Relaxed structures from a DFT study of gaseous MoCl(NMe2); name: chloro(dimethylamido)molybdenum

They can include metastable forms and fragments. An ion may have rearranged or come apart. Learned potentials proposed many of the starting structures.

The neutral form of MoCl(NMe2) (2 C, 1 Cl, 6 H, 1 Mo and 1 N atoms, quintet), relaxed in ωB97X-D3(BJ):
11
pbc="F F F"
Mo -1.441 -0.121 1.56
Cl -2.826 1.505 2.451
C 1.29 0.117 0.402
N -0.092 -0.287 0.198
C -0.414 -0.435 -1.213
H 1.974 -0.663 0.046
H 1.52 1.044 -0.139
H 1.488 0.279 1.464
H -1.472 -0.678 -1.34
H -0.201 0.486 -1.77
H 0.174 -1.247 -1.658

The cation of MoCl(NMe2) (2 C, 1 Cl, 6 H, 1 Mo and 1 N atoms, charge +1, quartet), relaxed in ωB97X-D3(BJ):
11
pbc="F F F"
Mo -1.64 -1.058 -0.154
Cl -3.661 -0.404 -0.77
C 0.275 1.353 -0.23
N -0.144 -0.024 -0.027
C 0.832 -1.016 0.417
H 1.061 1.386 -0.99
H -0.58 1.942 -0.559
H 0.664 1.756 0.709
H 1.635 -1.143 -0.312
H 1.226 -0.777 1.406
H 0.331 -2.014 0.51

The anion of MoCl(NMe2) (2 C, 1 Cl, 6 H, 1 Mo and 1 N atoms, charge -1, sextet), relaxed in ωB97X-D3(BJ):
11
pbc="F F F"
Mo 1.19 0.538 -1.797
Cl 2.515 1.148 -3.796
C 0.582 -0.04 1.239
N 0.064 0.018 -0.095
C -1.332 -0.303 -0.107
H 0.077 0.67 1.931
H 0.469 -1.044 1.704
H 1.65 0.203 1.252
H -1.544 -1.322 0.285
H -1.731 -0.26 -1.127
H -1.941 0.391 0.512
